Relaxed point defects in Er2PtS (Cmcm)

Each is one defect in a periodic cell, named by the atoms that it adds and removes. Nearby atoms may have rearranged, and its site needn't be the most stable one. Unless it was free, the lattice is the bulk crystal's, which may come from another functional.

One S vacancy (Er36Pt18S17), relaxed in r2SCAN:
71
Lattice="11.35 0 0 0 0 -12.1177 -5.675 11.0677 0" pbc="T T T"
Er 0 1.514 -11.108
Er 3.784 1.469 -11.108
Er 7.566 1.469 -11.108
S 3.767 4.276 -11.108
S 7.583 4.276 -11.108
Er 0 6.995 -11.108
Er 3.778 7.043 -11.108
Er 7.572 7.043 -11.108
Pt 0 9.926 -11.108
Pt -3.781 9.974 -11.108
Pt 3.781 9.974 -11.108
Pt 1.884 1.107 -9.09
Pt 5.675 1.09 -9.095
Pt 9.466 1.107 -9.09
Er -1.893 4.006 -9.08
Er 1.893 4.006 -9.08
Er 5.675 4.028 -9.104
S -1.89 6.779 -9.091
S 1.89 6.779 -9.091
S 5.675 6.794 -9.091
Er -1.889 9.586 -9.092
Er 1.889 9.586 -9.092
Er 5.675 9.604 -9.095
Er 0 1.472 -7.058
Er 3.789 1.472 -7.074
Er 7.561 1.472 -7.074
S 0 4.278 -7.062
S 3.777 4.282 -7.078
S 7.573 4.282 -7.078
Er 0 7.042 -7.072
Er 3.775 7.044 -7.077
Er 7.575 7.044 -7.077
Pt -3.783 9.974 -7.071
Pt 0 9.966 -7.072
Pt 3.783 9.974 -7.071
Pt 1.901 1.095 -5.049
Pt 5.675 1.102 -5.049
Pt 9.449 1.095 -5.049
Er -1.893 4.023 -5.049
Er 1.893 4.023 -5.049
Er 5.675 4.022 -5.049
S -1.894 6.79 -5.049
S 1.894 6.79 -5.049
S 5.675 6.791 -5.049
Er -1.887 9.596 -5.049
Er 1.887 9.596 -5.049
Er 5.675 9.595 -5.049
Er 0 1.472 -3.04
Er 3.789 1.472 -3.024
Er 7.561 1.472 -3.024
S 0 4.278 -3.036
S 3.777 4.282 -3.02
S 7.573 4.282 -3.02
Er 0 7.042 -3.026
Er 3.775 7.044 -3.021
Er 7.575 7.044 -3.021
Pt -3.783 9.974 -3.027
Pt 0 9.966 -3.026
Pt 3.783 9.974 -3.027
Pt 1.884 1.107 -1.008
Pt 5.675 1.09 -1.003
Pt 9.466 1.107 -1.008
Er -1.893 4.006 -1.018
Er 1.893 4.006 -1.018
Er 5.675 4.028 -0.994
S -1.89 6.779 -1.007
S 1.89 6.779 -1.007
S 5.675 6.794 -1.008
Er -1.889 9.586 -1.007
Er 1.889 9.586 -1.007
Er 5.675 9.604 -1.004
